Relaxed point defects in KNbO2 (P-62m)

Each is one defect in a periodic cell, named by the atoms that it adds and removes. Nearby atoms may have rearranged, and its site needn't be the most stable one. Unless it was free, the lattice is the bulk crystal's, which may come from another functional.

One interstitial O atom (K24Nb24O49, charge -1, atomic moments summing to 0.9 μB), loosely relaxed in r2SCAN:
97
Lattice="10.7386 0 0 5.3693 9.2999 0 0 0 12.6224" pbc="T T T"
K 0.954 1.647 0.047
K 6.325 1.662 0.005
K 3.647 2.989 0.002
K 6.134 4.646 0.009
K 11.504 4.652 0.006
K 9.015 6.309 0.008
K 11.693 7.634 0.001
K 14.201 9.296 0.045
K 6.32 7.652 0.055
O 8.092 4.583 1.602
O 2.729 4.717 1.604
O 10.656 9.295 1.605
O 10.73 0.009 1.807
O 2.664 1.549 2.029
O 8.059 1.521 2.022
O 5.37 3.094 2.034
O 10.759 3.078 2.024
O 5.377 6.225 2.035
O 10.742 6.195 2.034
O 8.027 7.756 2.035
O 13.43 7.767 2.026
Nb 4.545 1.359 3.114
Nb 7.308 3.263 3.118
Nb 1.959 3.37 3.118
Nb 9.623 4.602 3.119
Nb 4.262 4.681 3.119
Nb 7.313 5.935 3.123
Nb 12.661 6.042 3.113
Nb 9.921 7.944 3.119
Nb 12.206 9.29 3.117
Nb 9.909 1.435 3.201
Nb 4.561 7.891 3.202
Nb 6.985 9.295 3.203
O 10.722 0.018 4.335
O 1.104 1.895 4.271
O 11.628 4.686 4.35
O 6.457 7.418 4.295
O 13.908 9.292 4.265
O 3.529 0.001 4.411
O 6.231 1.569 4.354
O 3.616 3.121 4.383
O 6.248 4.61 4.361
O 8.989 6.192 4.368
O 14.339 6.24 4.42
O 11.595 7.729 4.381
O 8.968 3.063 4.463
K 5.354 0.004 6.282
K 8.04 1.52 6.285
K 2.673 1.563 6.284
K 5.378 3.098 6.285
K 10.769 3.097 6.286
K 8.05 4.652 6.282
K 13.422 4.661 6.282
K 5.387 6.194 6.287
K 10.737 6.19 6.285
K 8.049 7.733 6.287
K 13.416 7.768 6.284
K 5.369 9.298 6.605
O 6.272 1.563 8.228
O 3.588 3.092 8.205
O 8.965 3.069 8.212
O 6.242 4.644 8.236
O 11.614 4.648 8.235
O 3.6 6.231 8.233
O 8.962 6.213 8.23
O 11.635 7.739 8.205
O 8.909 9.297 8.239
O 0.927 1.597 8.292
O 6.292 7.7 8.273
O 14.259 9.294 8.297
Nb 4.587 1.347 9.47
Nb 9.958 1.352 9.516
Nb 1.926 3.315 9.476
Nb 7.291 3.299 9.469
Nb 4.233 4.647 9.469
Nb 9.601 4.635 9.469
Nb 7.283 5.987 9.479
Nb 12.649 6.002 9.47
Nb 4.601 7.947 9.515
Nb 9.966 7.953 9.469
Nb 6.921 9.289 9.515
Nb 12.271 9.29 9.475
O 8.044 1.536 10.579
O 2.682 1.556 10.58
O 5.371 3.097 10.558
O 10.754 3.101 10.579
O 5.376 6.193 10.583
O 10.739 6.196 10.558
O 8.056 7.74 10.583
O 13.418 7.755 10.579
O 8.061 4.636 10.96
O 2.691 4.657 10.959
O 5.37 9.297 10.997
O 10.728 9.297 10.958
K 9.031 2.956 12.602
K 3.662 6.342 12.6
K 8.783 9.299 12.599

K in place of one Nb atom (K25Nb23O48, charge -2), loosely relaxed in r2SCAN:
96
Lattice="10.7386 0 0 5.3693 9.2999 0 0 0 12.6224" pbc="T T T"
K 6.317 1.685 0.006
K 9.037 2.964 0.015
K 11.524 4.613 0.018
K 6.154 4.667 0.017
K 3.667 6.311 0.014
K 11.686 7.594 0.01
K 0.984 1.609 0.101
K 6.349 7.674 0.106
K 8.851 9.288 0.071
O 2.703 4.637 1.642
O 8.074 4.643 1.637
O 10.824 9.29 1.635
O 15.912 9.294 1.747
O 8.005 1.586 2.003
O 2.951 1.779 1.97
O 5.416 3.143 2.046
O 10.741 3.091 2.042
O 5.37 6.185 2.042
O 8.317 7.497 1.973
O 13.382 7.693 1.991
O 10.781 6.134 2.052
Nb 4.652 1.331 3.132
Nb 7.274 3.345 3.139
Nb 12.637 3.291 3.126
Nb 12.64 5.948 3.139
Nb 7.265 5.985 3.126
Nb 10.029 7.951 3.134
Nb 9.78 1.305 3.195
Nb 9.604 4.619 3.152
Nb 4.241 4.654 3.154
Nb 15.153 7.977 3.197
K 7.2 9.287 3.154
Nb 12.429 9.283 3.159
O 11.417 1.759 4.346
O 6.335 1.596 4.366
O 3.591 3.076 4.399
O 8.906 3.089 4.436
O 6.222 4.641 4.413
O 11.595 4.639 4.41
O 8.963 6.211 4.39
O 14.28 6.188 4.426
O 6.049 7.529 4.36
O 11.701 7.691 4.388
O 9.221 9.291 4.513
O 14.207 9.29 4.598
K 2.649 1.527 6.227
K 8.024 7.753 6.226
K 5.402 9.297 6.218
K 5.366 3.066 6.282
K 10.715 3.123 6.322
K 13.402 4.626 6.296
K 8.035 4.665 6.299
K 5.339 6.155 6.324
K 10.73 6.209 6.285
K 10.869 9.297 6.331
K 8.048 1.58 6.352
K 13.428 7.695 6.352
O 0.916 1.559 8.226
O 3.583 3.069 8.201
O 8.966 3.077 8.227
O 6.238 4.628 8.238
O 11.611 4.648 8.241
O 8.959 6.223 8.226
O 6.279 7.73 8.204
O 11.648 7.711 8.233
O 8.931 9.289 8.213
O 14.303 9.289 8.237
O 6.283 1.573 8.258
O 3.6 6.206 8.25
Nb 4.585 1.331 9.475
Nb 9.976 1.334 9.482
Nb 1.923 3.294 9.477
Nb 7.293 3.301 9.476
Nb 4.234 4.627 9.472
Nb 9.6 4.64 9.473
Nb 7.279 5.992 9.479
Nb 12.651 5.986 9.477
Nb 4.618 7.954 9.48
Nb 9.966 7.953 9.473
Nb 6.916 9.283 9.478
Nb 12.285 9.283 9.486
O 2.688 1.538 10.578
O 8.051 1.539 10.568
O 5.382 3.094 10.555
O 10.754 3.091 10.576
O 5.376 6.191 10.577
O 10.753 6.184 10.556
O 8.059 7.745 10.579
O 13.424 7.737 10.57
O 8.053 4.627 10.958
O 2.686 4.65 10.957
O 5.384 9.289 10.985
O 10.733 9.288 10.967
K 3.696 3.031 12.58
K 9.065 6.249 12.577
K 14.131 9.289 12.594

K in place of one Nb atom (K25Nb23O48, charge -1, atomic moments summing to 0.9 μB), loosely relaxed in r2SCAN:
96
Lattice="10.7386 0 0 5.3693 9.2999 0 0 0 12.6224" pbc="T T T"
K 6.323 1.683 0.007
K 9.035 2.969 0.01
K 11.523 4.61 0.009
K 6.154 4.669 0.008
K 3.666 6.307 0.008
K 11.692 7.596 0.01
K 0.984 1.606 0.096
K 6.352 7.677 0.101
K 8.853 9.288 0.053
O 2.7 4.633 1.645
O 8.069 4.646 1.641
O 10.813 9.291 1.644
O 15.894 9.293 1.774
O 8.034 1.587 2.025
O 2.961 1.774 1.974
O 5.418 3.144 2.044
O 10.736 3.085 2.049
O 10.784 6.133 2.047
O 5.364 6.192 2.048
O 8.335 7.499 1.98
O 13.407 7.693 2.018
Nb 4.653 1.344 3.128
Nb 1.902 3.29 3.124
Nb 7.263 3.355 3.141
Nb 12.627 5.933 3.14
Nb 7.264 5.987 3.124
Nb 10.032 7.941 3.13
K 7.209 9.286 3.147
Nb 9.79 1.327 3.205
Nb 4.236 4.649 3.154
Nb 9.601 4.623 3.152
Nb 15.165 7.954 3.206
Nb 12.408 9.284 3.164
O 11.4 1.749 4.337
O 6.327 1.601 4.362
O 3.593 3.072 4.399
O 8.902 3.085 4.424
O 6.222 4.649 4.414
O 11.592 4.628 4.409
O 8.966 6.214 4.384
O 14.276 6.195 4.414
O 6.032 7.535 4.351
O 11.693 7.685 4.382
O 9.225 9.29 4.497
O 14.219 9.289 4.573
K 2.647 1.526 6.232
K 8.024 7.752 6.23
K 5.399 9.296 6.24
K 5.367 3.07 6.293
K 10.714 3.122 6.331
K 13.403 4.628 6.3
K 8.037 4.664 6.299
K 5.336 6.153 6.332
K 10.731 6.207 6.294
K 10.862 9.299 6.333
K 8.047 1.576 6.352
K 13.427 7.7 6.354
O 0.914 1.554 8.232
O 3.581 3.068 8.202
O 8.962 3.082 8.224
O 6.242 4.63 8.244
O 11.61 4.647 8.244
O 3.599 6.207 8.25
O 8.956 6.219 8.225
O 6.277 7.733 8.208
O 11.647 7.718 8.233
O 8.933 9.289 8.216
O 14.304 9.289 8.247
O 6.283 1.57 8.257
Nb 4.586 1.334 9.474
Nb 9.975 1.338 9.483
Nb 1.923 3.294 9.476
Nb 7.293 3.299 9.474
Nb 4.233 4.627 9.47
Nb 9.602 4.64 9.47
Nb 7.281 5.992 9.479
Nb 12.65 5.988 9.476
Nb 4.617 7.949 9.48
Nb 9.967 7.953 9.472
Nb 6.919 9.283 9.477
Nb 12.283 9.283 9.485
O 2.686 1.536 10.576
O 8.055 1.541 10.566
O 5.386 3.094 10.553
O 10.75 3.085 10.575
O 5.378 6.195 10.575
O 10.751 6.187 10.554
O 8.059 7.744 10.576
O 13.428 7.739 10.567
O 8.055 4.626 10.953
O 2.685 4.652 10.952
O 5.386 9.288 10.979
O 10.737 9.289 10.965
K 3.695 3.031 12.573
K 9.064 6.248 12.57
K 14.136 9.288 12.583

K in place of one O atom (K25Nb24O47, charge +1), loosely relaxed in r2SCAN:
96
Lattice="10.7386 0 0 5.3693 9.2999 0 0 0 12.6224" pbc="T T T"
K 6.271 1.698 0.031
K 3.712 3.011 0.029
K 9.006 3.003 -0.001
K 6.12 4.55 0.04
K 11.5 4.73 0.034
K 9.105 6.28 0.039
K 11.649 7.599 0.027
K 5.451 9.227 0.856
O 2.678 4.633 1.653
O 8.045 4.667 1.655
O 10.754 9.297 1.652
O 5.345 6.264 2.049
O 8.009 7.804 2.049
O 2.647 1.509 2.05
O 8.098 1.546 2.054
O 5.367 3.098 2.064
O 10.719 3.056 2.053
O 10.74 6.203 2.064
O 13.471 7.76 2.052
Nb 4.592 1.34 3.146
Nb 1.908 3.287 3.149
Nb 7.29 3.318 3.149
Nb 4.219 4.644 3.149
Nb 9.586 4.647 3.149
Nb 12.652 5.994 3.146
Nb 9.974 7.966 3.149
Nb 12.3 9.292 3.149
Nb 7.26 6.028 3.152
Nb 9.94 1.383 3.283
Nb 4.582 7.93 3.296
Nb 6.945 9.296 3.301
O 3.63 0 4.439
O 6.295 1.579 4.364
O 3.582 3.067 4.392
O 11.589 4.636 4.358
O 6.215 4.664 4.361
O 3.55 6.151 4.445
O 8.959 6.248 4.367
O 11.659 7.732 4.392
O 8.895 0.001 4.473
O 11.654 1.592 4.481
O 8.911 3.164 4.468
O 6.277 7.723 4.512
K 5.395 0.009 6.31
K 2.7 1.542 6.335
K 8.043 1.566 6.331
K 5.375 3.099 6.278
K 10.729 3.119 6.332
K 13.398 4.629 6.309
K 8.028 4.692 6.308
K 5.35 6.176 6.336
K 10.737 6.194 6.278
K 13.422 7.734 6.334
K 8.082 7.756 6.336
K 10.727 0.013 6.37
O 6.276 1.581 8.223
O 3.595 3.083 8.197
O 8.958 3.084 8.232
O 6.231 4.637 8.225
O 11.599 4.656 8.228
O 8.975 6.221 8.219
O 6.267 7.746 8.227
O 11.641 7.728 8.199
O 3.552 -0.001 8.257
O 8.933 0 8.261
O 0.902 1.562 8.254
O 3.593 6.221 8.252
Nb 1.918 3.308 9.44
Nb 7.279 5.994 9.435
Nb 12.282 9.294 9.443
Nb 4.609 1.352 9.471
Nb 9.959 1.352 9.493
Nb 7.278 3.32 9.47
Nb 4.221 4.623 9.465
Nb 9.592 4.66 9.468
Nb 12.636 5.986 9.472
Nb 4.6 7.952 9.489
Nb 9.993 7.953 9.466
Nb 6.92 9.293 9.487
O 2.72 1.539 10.544
O 8.04 1.585 10.549
O 10.714 3.134 10.544
O 5.339 6.16 10.533
O 13.416 7.717 10.549
O 8.102 7.757 10.533
O 5.371 3.098 10.565
O 10.739 6.199 10.565
O 2.671 4.621 10.958
O 8.037 4.68 10.96
O 5.375 9.294 11.024
O 10.767 9.298 10.958
K 8.434 0.007 12.41
K 11.897 2.029 12.394
K 6.568 7.216 12.357
K 3.64 6.298 12.619
K 8.832 9.298 12.617

K in place of one O atom (K25Nb24O47, charge +3), loosely relaxed in r2SCAN:
96
Lattice="10.7386 0 0 5.3693 9.2999 0 0 0 12.6224" pbc="T T T"
K 8.805 0.004 0.009
K 6.244 1.623 0.016
K 3.638 2.978 0.005
K 6.121 4.659 0.025
K 3.655 6.313 0.032
K 9.02 6.314 0.006
K 6.317 7.629 0.03
K 11.698 7.743 0.016
K 8.881 9.248 0.024
K 10.766 3.155 1.246
O 5.363 0.003 1.691
O 10.693 0.088 1.708
O 8.142 4.64 1.71
O 13.359 4.56 1.709
O 10.751 6.134 2.047
O 2.63 1.558 2.063
O 8.087 1.581 2.059
O 5.389 3.101 2.085
O 5.369 6.194 2.071
O 13.418 7.724 2.085
O 8.043 7.756 2.081
Nb 1.516 0.037 3.173
Nb 4.598 1.358 3.16
Nb 7.362 3.287 3.173
Nb 4.247 4.617 3.152
Nb 12.6 5.941 3.173
Nb 7.285 6.027 3.156
Nb 15.316 7.939 3.154
Nb 9.96 7.951 3.159
Nb 12.28 9.264 3.159
Nb 9.894 1.313 3.304
Nb 1.976 3.267 3.317
Nb 9.596 4.714 3.317
O 6.225 4.644 4.323
O 3.606 6.221 4.338
O 3.537 0.027 4.356
O 6.314 1.56 4.361
O 6.285 7.721 4.371
O 11.621 7.704 4.398
O 14.265 9.225 4.446
O 0.924 1.525 4.495
O 3.67 3.091 4.475
O 8.903 3.094 4.541
O 11.638 4.674 4.512
O 8.905 6.279 4.464
K 5.362 0.007 6.304
K 5.438 3.097 6.317
K 2.709 4.663 6.346
K 5.374 6.186 6.274
K 13.411 7.706 6.318
K 8.045 7.797 6.328
K 16.095 9.281 6.345
K 2.703 1.547 6.36
K 8.053 1.507 6.362
K 10.746 3.094 6.365
K 8.025 4.678 6.353
K 10.718 6.199 6.364
O 6.292 1.57 8.232
O 3.611 3.086 8.203
O 8.962 3.077 8.229
O 6.235 4.665 8.243
O 3.632 6.212 8.222
O 8.96 6.228 8.248
O 6.26 7.717 8.195
O 11.644 7.729 8.198
O 3.55 0.002 8.256
O 0.916 1.575 8.265
O 11.601 4.639 8.274
O 14.289 9.278 8.263
Nb 7.276 3.309 9.448
Nb 4.257 4.635 9.449
Nb 12.673 6.021 9.44
Nb 4.602 1.387 9.458
Nb 9.968 1.357 9.478
Nb 1.939 3.314 9.471
Nb 9.586 4.632 9.474
Nb 7.261 6.041 9.46
Nb 4.599 7.923 9.455
Nb 9.969 7.949 9.453
Nb 6.911 9.264 9.451
Nb 12.283 9.273 9.451
O 2.731 1.538 10.509
O 8.023 1.511 10.507
O 10.72 6.251 10.496
O 5.392 3.097 10.571
O 5.371 6.2 10.553
O 13.414 7.735 10.568
O 8.047 7.76 10.574
O 10.735 3.105 10.676
O 5.347 0.012 10.925
O 2.797 4.661 10.921
O 7.991 4.742 10.924
O 16.045 9.211 10.926
K 1.138 1.368 12.335
K 8.657 2.971 12.339
K 11.675 4.986 12.308

K in place of one O atom (K25Nb24O47, charge -1), loosely relaxed in r2SCAN:
96
Lattice="10.7386 0 0 5.3693 9.2999 0 0 0 12.6224" pbc="T T T"
K 6.325 1.615 0.048
K 8.995 3.015 0.002
K 11.707 7.673 0.042
K 3.711 2.979 0.054
K 6.108 4.456 0.067
K 11.506 4.806 0.052
K 9.126 6.309 0.069
K 6.144 9.22 0.881
O 8.032 4.655 1.643
O 13.413 4.654 1.637
O 10.682 9.293 1.643
O 2.625 1.559 1.984
O 10.722 3.086 2.005
O 5.352 6.251 2.007
O 8.014 7.736 1.983
O 8.055 1.567 2.072
O 5.357 3.104 2.081
O 10.735 6.199 2.081
O 13.419 7.743 2.069
Nb 12.631 3.299 3.126
Nb 9.574 4.634 3.149
Nb 7.252 6.022 3.133
Nb 12.23 9.295 3.149
Nb 4.529 1.32 3.166
Nb 9.936 1.355 3.211
Nb 7.262 3.3 3.161
Nb 4.2 4.66 3.15
Nb 12.632 6.01 3.158
Nb 9.91 7.983 3.172
Nb 15.32 7.957 3.223
Nb 1.704 0.001 3.362
O 8.909 0.002 4.439
O 6.289 1.599 4.398
O 3.552 3.083 4.395
O 11.571 4.632 4.367
O 6.196 4.671 4.369
O 8.929 6.225 4.379
O 11.651 7.714 4.42
O 11.633 1.622 4.451
O 8.893 3.161 4.471
O 14.273 6.156 4.455
O 6.262 7.705 4.484
O 8.975 9.298 4.593
K 5.422 0.011 6.313
K 10.722 0.013 6.35
K 2.663 1.559 6.335
K 8.053 1.557 6.315
K 5.353 3.087 6.262
K 10.709 3.118 6.318
K 13.376 4.633 6.299
K 8.007 4.682 6.295
K 5.333 6.181 6.318
K 10.719 6.208 6.262
K 8.047 7.74 6.339
K 13.429 7.746 6.315
O 3.548 0.001 8.245
O 6.294 1.587 8.238
O 11.623 1.573 8.244
O 3.582 3.078 8.184
O 8.945 3.084 8.237
O 6.22 4.621 8.208
O 11.583 4.672 8.218
O 8.962 6.22 8.198
O 6.251 7.735 8.22
O 11.658 7.725 8.21
O 8.916 0.001 8.263
O 14.316 6.221 8.251
Nb 12.637 3.306 9.425
Nb 7.263 5.994 9.41
Nb 4.603 1.343 9.465
Nb 9.945 1.346 9.513
Nb 7.272 3.32 9.478
Nb 4.206 4.609 9.455
Nb 9.574 4.677 9.463
Nb 12.631 5.991 9.477
Nb 9.988 7.961 9.46
Nb 15.323 7.961 9.505
Nb 6.904 9.297 9.492
Nb 12.293 9.295 9.472
O 2.714 1.554 10.541
O 10.686 3.18 10.514
O 5.309 6.123 10.489
O 8.095 7.746 10.522
O 8.035 1.57 10.599
O 5.366 3.088 10.568
O 10.733 6.209 10.569
O 13.41 7.733 10.594
O 2.661 4.608 10.957
O 8.017 4.707 10.964
O 10.757 9.296 10.954
O 5.403 9.288 11.063
K 11.835 2.154 12.34
K 6.537 7.045 12.295
K 8.742 0.005 12.619
K 3.64 6.302 12.619
K 8.867 9.297 12.565

K in place of one O atom (K25Nb24O47, charge +2, atomic moments summing to 0.9 μB), loosely relaxed in r2SCAN:
96
Lattice="10.7386 0 0 5.3693 9.2999 0 0 0 12.6224" pbc="T T T"
K 6.242 1.621 0.002
K 6.13 4.659 0.015
K 3.659 6.309 0.02
K 6.323 7.622 0.016
K 11.704 7.74 0.006
K 8.892 9.247 0.003
K 10.773 3.165 1.213
O 10.697 0.091 1.703
O 8.16 4.633 1.711
O 13.349 4.553 1.709
O 10.737 9.297 1.693
O 2.621 1.562 2.065
O 8.094 1.587 2.06
O 5.384 3.108 2.074
O 10.755 6.12 2.057
O 5.366 6.197 2.063
O 13.423 7.73 2.072
O 8.041 7.756 2.072
Nb 1.517 0.027 3.17
Nb 4.601 1.359 3.156
Nb 7.337 3.297 3.171
Nb 4.247 4.628 3.151
Nb 7.275 6.016 3.152
Nb 12.617 5.953 3.169
Nb 15.323 7.946 3.151
Nb 9.953 7.954 3.158
Nb 12.287 9.266 3.162
Nb 9.889 1.301 3.309
Nb 1.989 3.26 3.328
Nb 9.592 4.722 3.33
O 6.221 4.647 4.344
O 3.605 6.228 4.349
O 3.543 0.023 4.361
O 6.305 1.558 4.366
O 6.277 7.718 4.376
O 11.618 7.71 4.396
O 14.268 9.214 4.448
O 0.919 1.525 4.49
O 3.677 3.105 4.475
O 8.905 3.093 4.526
O 11.639 4.675 4.497
O 8.89 6.279 4.46
K 5.362 0.005 6.313
K 5.429 3.098 6.333
K 5.369 6.191 6.295
K 13.406 7.71 6.333
K 8.038 7.794 6.337
K 8.05 1.513 6.368
K 2.7 1.554 6.364
K 10.742 3.098 6.378
K 2.705 4.667 6.352
K 8.024 4.672 6.359
K 10.712 6.202 6.368
K 5.359 9.281 6.354
O 3.546 0.007 8.229
O 6.285 1.571 8.223
O 3.601 3.093 8.204
O 8.958 3.083 8.234
O 6.236 4.67 8.234
O 3.622 6.211 8.22
O 8.948 6.226 8.234
O 6.254 7.721 8.202
O 11.638 7.73 8.197
O 14.293 9.283 8.245
O 11.646 1.574 8.26
O 11.607 4.644 8.263
Nb 4.262 4.636 9.448
Nb 12.67 6.016 9.447
Nb 9.958 7.963 9.449
Nb 9.967 1.343 9.487
Nb 4.602 1.36 9.456
Nb 1.928 3.313 9.479
Nb 7.266 3.31 9.453
Nb 9.592 4.641 9.48
Nb 7.271 6.026 9.462
Nb 4.589 7.932 9.455
Nb 6.92 9.269 9.453
Nb 12.285 9.279 9.452
O 2.729 1.541 10.518
O 8.02 1.51 10.516
O 10.719 6.252 10.5
O 5.389 3.105 10.578
O 5.368 6.197 10.553
O 13.418 7.73 10.578
O 8.044 7.761 10.581
O 10.742 3.104 10.7
O 2.807 4.653 10.923
O 8.002 4.73 10.932
O 5.322 9.202 10.931
O 10.738 9.297 10.932
K 1.141 1.36 12.341
K 8.661 2.963 12.345
K 11.689 4.997 12.3
K 8.81 0.003 12.617
K 3.641 2.973 12.617
K 9.026 6.313 12.616

Nb in place of one K atom (K23Nb25O48, charge +2), loosely relaxed in r2SCAN:
96
Lattice="10.7386 0 0 5.3693 9.2999 0 0 0 12.6224" pbc="T T T"
K 6.327 1.666 -0.001
K 6.125 4.658 0.001
K 11.499 4.653 -0.001
K 9.01 6.321 -0.001
O 8.057 4.642 1.676
O 2.704 4.667 1.666
O 10.715 9.292 1.666
O 10.706 0.077 1.833
O 2.668 1.546 2.062
O 8.041 1.539 2.053
O 5.37 3.098 2.064
O 10.75 3.107 2.051
O 5.399 6.207 2.073
O 10.738 6.197 2.064
O 8.037 7.726 2.07
O 13.435 7.767 2.067
Nb 4.569 1.359 3.142
Nb 1.948 3.333 3.134
Nb 12.647 6.024 3.143
Nb 12.242 9.279 3.14
Nb 9.853 1.52 3.167
Nb 7.283 3.28 3.152
Nb 4.25 4.633 3.151
Nb 9.622 4.628 3.152
Nb 7.295 5.961 3.157
Nb 4.6 7.847 3.164
Nb 9.976 7.933 3.151
Nb 7.024 9.232 3.159
O 0.993 1.685 4.31
O 14.14 9.288 4.323
O 6.27 1.566 4.369
O 3.595 3.088 4.409
O 8.968 3.063 4.45
O 6.244 4.634 4.374
O 11.613 4.649 4.363
O 3.622 6.246 4.386
O 8.973 6.207 4.376
O 6.374 7.563 4.448
O 11.635 7.729 4.413
O 8.887 9.283 4.383
Nb 10.736 0.001 5.107
K 5.36 0.008 6.312
K 5.383 3.094 6.318
K 8.049 4.657 6.319
K 13.419 4.661 6.31
K 10.74 6.183 6.318
K 2.677 1.538 6.36
K 8.05 1.52 6.371
K 10.767 3.09 6.365
K 5.366 6.166 6.376
K 8.085 7.739 6.377
K 13.439 7.755 6.365
O 0.917 1.571 8.243
O 3.591 3.088 8.214
O 8.957 3.091 8.213
O 6.267 7.746 8.182
O 11.64 7.735 8.216
O 6.282 1.567 8.259
O 6.241 4.637 8.271
O 11.61 4.644 8.267
O 3.594 6.21 8.256
O 8.972 6.213 8.261
O 8.932 9.295 8.264
O 14.286 9.292 8.261
Nb 4.615 7.948 9.448
Nb 6.908 9.283 9.446
Nb 4.583 1.368 9.49
Nb 9.954 1.372 9.454
Nb 1.926 3.292 9.477
Nb 7.295 3.295 9.484
Nb 4.229 4.633 9.483
Nb 9.6 4.635 9.483
Nb 7.265 6.025 9.482
Nb 12.637 6.019 9.489
Nb 9.981 7.948 9.483
Nb 12.288 9.283 9.479
O 2.68 1.546 10.567
O 8.059 1.552 10.568
O 5.372 3.102 10.575
O 10.734 3.096 10.566
O 5.369 6.209 10.566
O 10.736 6.199 10.575
O 8.044 7.754 10.566
O 13.427 7.75 10.568
O 10.723 0.017 10.934
O 5.364 0.01 10.961
O 8.038 4.669 10.959
O 13.411 4.656 10.96
K 3.444 0.001 12.604
K 8.827 0.005 12.616
K 11.689 1.659 12.613
K 3.64 2.987 12.618
K 9.004 3.002 12.606
K 14.383 6.316 12.607
K 11.7 7.641 12.619
K 6.306 7.676 12.615

Nb in place of one K atom (K23Nb25O48, charge -2), loosely relaxed in r2SCAN:
96
Lattice="10.7386 0 0 5.3693 9.2999 0 0 0 12.6224" pbc="T T T"
K 0.965 1.667 0.016
K 6.308 1.666 0.016
K 3.659 3 0.014
K 9.031 2.958 0.005
K 6.141 4.631 0.022
K 11.511 4.669 0.017
K 3.662 6.336 0.009
K 9.027 6.297 0.022
K 6.328 7.64 0.027
K 11.68 7.63 0.014
K 8.79 9.297 0.009
K 14.178 9.298 0.011
O 8.083 4.601 1.635
O 2.716 4.687 1.643
O 10.692 9.292 1.641
O 10.722 0.016 1.69
O 7.986 1.526 2.008
O 2.701 1.61 2.017
O 10.794 3.147 2.009
O 5.424 6.157 2.025
O 8.066 7.681 2.026
O 13.364 7.766 2.015
O 5.372 3.093 2.07
O 10.744 6.195 2.071
Nb 9.905 1.448 3.113
Nb 1.944 3.346 3.125
Nb 7.309 5.943 3.132
Nb 4.559 7.876 3.112
Nb 7.005 9.291 3.112
Nb 12.236 9.29 3.124
Nb 4.565 1.351 3.15
Nb 7.309 3.274 3.156
Nb 9.617 4.607 3.158
Nb 4.255 4.668 3.159
Nb 12.659 6.025 3.15
Nb 9.941 7.947 3.158
O 8.706 0 4.32
O 11.749 1.758 4.327
O 6.374 7.55 4.346
O 3.56 -0.001 4.429
O 6.266 1.569 4.387
O 3.597 3.089 4.414
O 6.24 4.634 4.397
O 11.615 4.659 4.384
O 3.589 6.217 4.437
O 8.975 6.213 4.401
O 11.635 7.73 4.413
O 8.954 3.088 4.487
Nb 10.73 0.013 5.024
K 5.369 0.005 6.301
K 2.634 1.531 6.343
K 8.084 1.508 6.348
K 5.377 3.099 6.304
K 10.758 3.055 6.35
K 8.045 4.663 6.307
K 13.416 4.651 6.302
K 5.378 6.244 6.345
K 10.738 6.192 6.304
K 8.01 7.766 6.343
K 13.464 7.787 6.344
O 6.276 1.569 8.248
O 3.589 3.086 8.224
O 8.954 3.089 8.224
O 3.589 6.214 8.244
O 11.64 7.735 8.224
O 8.93 9.298 8.249
O 0.922 1.593 8.291
O 6.234 4.65 8.255
O 11.608 4.648 8.254
O 8.963 6.224 8.25
O 6.284 7.716 8.267
O 14.263 9.297 8.297
Nb 4.589 1.346 9.49
Nb 9.967 1.339 9.481
Nb 1.922 3.311 9.494
Nb 7.293 3.307 9.489
Nb 4.228 4.648 9.487
Nb 9.594 4.639 9.488
Nb 7.279 5.995 9.5
Nb 12.65 6 9.49
Nb 4.608 7.965 9.481
Nb 9.968 7.959 9.488
Nb 6.903 9.293 9.481
Nb 12.276 9.292 9.493
O 8.038 1.547 10.587
O 2.692 1.556 10.591
O 5.37 3.1 10.575
O 10.748 3.111 10.587
O 5.371 6.189 10.593
O 10.738 6.199 10.575
O 8.062 7.744 10.593
O 13.412 7.747 10.589
O 0 -0.001 10.981
O 8.059 4.64 10.983
O 2.691 4.657 10.981
O 10.729 9.297 10.981
